Relaxed structures: P-3m1 ZrTe2(0001) on Fm-3m Cs2SnCl6(110)

11 cells of ZrTe2(0001) on 2 of Cs2SnCl6(110), with [5-4-10] along [001]; the film is strained by +2.6% and −3.8% in the plane and +0.7% along its normal. The learned potential PET-MAD placed the film on the substrate, for up to three pairs of terminations. DFT then relaxed up to 6 Å on each side of the interface, with the rest of the substrate held and the rest of the film rigid, and the same atoms of each slab alone.

The interface (60 Cl, 20 Cs, 10 Sn, 44 Te and 22 Zr atoms), relaxed in r2SCAN+rVV10:
156
Lattice="0 10.2876 0 -14.5488 0 0 0 0 44.8" pbc="T T F"
Cl -9.037 0.003 6.789
Cl -1.762 0.003 6.789
Cl -12.791 10.284 6.79
Cl -5.516 10.284 6.79
Cl -7.274 2.454 8.516
Cl 0.001 2.454 8.516
Cs -10.909 7.818 8.543
Cl -7.28 7.829 8.51
Cs -3.635 7.818 8.543
Cl -0.006 7.829 8.51
Sn -7.276 10.285 8.451
Sn -0.002 10.285 8.451
Cs -10.91 2.467 8.553
Cs -3.636 2.467 8.553
Cl -12.834 10.283 10.241
Cl -8.991 10.285 10.24
Cl -5.56 10.283 10.241
Cl -1.716 10.285 10.24
Cl -12.631 5.147 10.398
Cl -9.194 5.141 10.396
Cl -5.357 5.147 10.398
Cl -1.92 5.141 10.396
Cs -14.547 2.559 12.141
Cs -7.273 2.559 12.141
Cs -14.547 7.729 12.14
Cs -7.272 7.729 12.14
Cl -10.918 2.695 12.151
Cl -3.643 2.695 12.151
Sn -10.911 5.145 12.156
Sn -3.637 5.145 12.156
Cl -10.91 7.597 12.152
Cl -3.635 7.597 12.152
Cl -12.645 5.144 13.887
Cl -9.178 5.144 13.887
Cl -5.371 5.144 13.887
Cl -1.904 5.144 13.887
Cl -12.815 0 14.057
Cl -9.008 0 14.057
Cl -5.541 0 14.057
Cl -1.734 0 14.057
Sn -7.274 0 15.791
Sn 0 0 15.791
Cl -7.274 2.452 15.791
Cl 0 2.452 15.791
Cs -10.912 2.572 15.791
Cs -3.637 2.572 15.791
Cs -10.912 7.716 15.791
Cs -3.637 7.716 15.791
Cl -7.274 7.836 15.791
Cl 0 7.836 15.791
Cl -12.815 0 17.525
Cl -9.008 0 17.525
Cl -5.541 0 17.525
Cl -1.734 0 17.525
Cl -12.645 5.144 17.695
Cl -9.178 5.144 17.695
Cl -5.371 5.144 17.695
Cl -1.904 5.144 17.695
Cs -7.273 2.576 19.421
Cs -0.007 2.568 19.43
Cl -10.916 2.699 19.432
Cl -3.639 2.697 19.438
Sn -10.914 5.145 19.428
Sn -3.638 5.143 19.433
Cl -10.915 7.592 19.43
Cl -3.639 7.59 19.438
Cs -7.276 7.721 19.422
Cs -0.009 7.72 19.428
Cl -9.01 0.013 21.232
Cl -12.644 5.147 21.176
Cl -9.192 5.145 21.179
Cl -5.365 5.144 21.183
Cl -1.919 5.142 21.187
Cl -12.847 0.002 21.259
Cl -5.553 0.006 21.277
Cl -1.75 10.285 21.298
Sn -7.308 0.013 23.02
Cs -10.937 2.526 23.039
Cl -7.293 2.47 23.005
Cl -0.017 2.451 23.038
Cs -10.921 7.777 23.039
Cl -7.307 7.84 23.008
Cl -0.004 7.822 23.021
Sn -0.004 10.28 23.049
Cs -3.651 2.494 23.077
Cs -3.661 7.791 23.065
Cl -9.123 0.032 24.636
Cl -5.564 0.003 24.709
Cl -12.738 10.279 24.663
Cl -1.758 10.264 24.732
Te -10.332 1.886 27.643
Te -6.351 2.805 27.637
Te -2.384 3.746 27.633
Te -12.962 4.692 27.626
Te -8.991 5.634 27.627
Te -5.029 6.574 27.63
Te -1.063 7.516 27.623
Te -11.635 8.442 27.641
Te -3.706 0.04 27.699
Te -14.305 0.98 27.687
Te -7.657 9.373 27.692
Zr -12.543 2.469 29.44
Zr -8.57 3.401 29.413
Zr -4.608 4.337 29.416
Zr -0.633 5.286 29.408
Zr -11.214 6.209 29.421
Zr -7.245 7.147 29.439
Zr -3.272 8.085 29.431
Zr -13.859 9.028 29.415
Zr -9.885 9.948 29.433
Zr -5.928 0.596 29.465
Zr -1.953 1.54 29.472
Te -12.105 0.252 31.211
Te -8.152 1.203 31.219
Te -4.176 2.146 31.231
Te -0.199 3.092 31.221
Te -10.779 4.003 31.203
Te -6.819 4.925 31.201
Te -2.847 5.86 31.193
Te -13.43 6.803 31.191
Te -9.467 7.727 31.209
Te -5.485 8.658 31.225
Te -1.519 9.597 31.22
Te -14.31 0.83 34.413
Te -10.342 1.765 34.413
Te -6.374 2.7 34.413
Te -2.406 3.635 34.413
Te -12.988 4.571 34.413
Te -9.02 5.506 34.413
Te -5.052 6.441 34.413
Te -1.084 7.376 34.413
Te -11.665 8.311 34.413
Te -7.697 9.247 34.413
Te -3.729 10.182 34.413
Zr -5.943 0.473 36.187
Zr -1.976 1.408 36.187
Zr -12.556 2.343 36.187
Zr -8.589 3.279 36.187
Zr -4.621 4.214 36.187
Zr -0.653 5.149 36.187
Zr -11.234 6.084 36.187
Zr -7.266 7.019 36.187
Zr -3.298 7.955 36.187
Zr -13.879 8.89 36.187
Zr -9.911 9.825 36.187
Te -12.123 0.133 37.968
Te -8.155 1.069 37.968
Te -4.187 2.004 37.968
Te -0.219 2.939 37.968
Te -10.8 3.874 37.968
Te -6.833 4.81 37.968
Te -2.865 5.745 37.968
Te -13.446 6.68 37.968
Te -9.478 7.615 37.968
Te -5.51 8.55 37.968
Te -1.542 9.486 37.968

The strained slab of P-3m1 ZrTe2(0001) alone (44 Te and 22 Zr atoms), relaxed in r2SCAN+rVV10:
66
Lattice="0 10.2876 0 -14.5488 0 0 0 0 24" pbc="T T F"
Te -3.715 0.025 6.819
Te -14.296 0.959 6.819
Te -10.329 1.895 6.819
Te -6.361 2.831 6.819
Te -2.393 3.765 6.82
Te -12.973 4.7 6.82
Te -9.006 5.636 6.819
Te -5.038 6.57 6.819
Te -1.069 7.506 6.819
Te -11.652 8.441 6.819
Te -7.684 9.376 6.819
Zr -5.93 0.599 8.597
Zr -1.958 1.534 8.599
Zr -12.541 2.471 8.599
Zr -8.574 3.405 8.599
Zr -4.605 4.338 8.598
Zr -0.64 5.277 8.599
Zr -11.22 6.211 8.599
Zr -7.252 7.144 8.598
Zr -3.285 8.082 8.597
Zr -13.865 9.017 8.598
Zr -9.896 9.951 8.599
Te -12.11 0.263 10.375
Te -8.142 1.199 10.374
Te -4.172 2.132 10.373
Te -0.206 3.069 10.375
Te -10.787 4.005 10.375
Te -6.818 4.939 10.374
Te -2.852 5.875 10.373
Te -13.431 6.812 10.375
Te -9.464 7.745 10.375
Te -5.495 8.679 10.374
Te -1.529 9.614 10.373
Te -14.316 0.831 13.626
Te -10.348 1.766 13.626
Te -6.38 2.702 13.626
Te -2.413 3.637 13.626
Te -12.994 4.572 13.626
Te -9.026 5.507 13.626
Te -5.058 6.443 13.626
Te -1.09 7.378 13.626
Te -11.671 8.313 13.626
Te -7.703 9.248 13.626
Te -3.735 10.184 13.626
Zr -5.949 0.474 15.4
Zr -1.982 1.41 15.4
Zr -12.563 2.345 15.4
Zr -8.595 3.28 15.4
Zr -4.627 4.215 15.4
Zr -0.659 5.151 15.4
Zr -11.24 6.086 15.4
Zr -7.272 7.021 15.4
Zr -3.304 7.956 15.4
Zr -13.885 8.892 15.4
Zr -9.917 9.827 15.4
Te -12.129 0.135 17.181
Te -8.161 1.07 17.181
Te -4.193 2.006 17.181
Te -0.225 2.941 17.181
Te -10.806 3.876 17.181
Te -6.839 4.811 17.181
Te -2.871 5.747 17.181
Te -13.452 6.682 17.181
Te -9.484 7.617 17.181
Te -5.516 8.552 17.181
Te -1.548 9.487 17.181
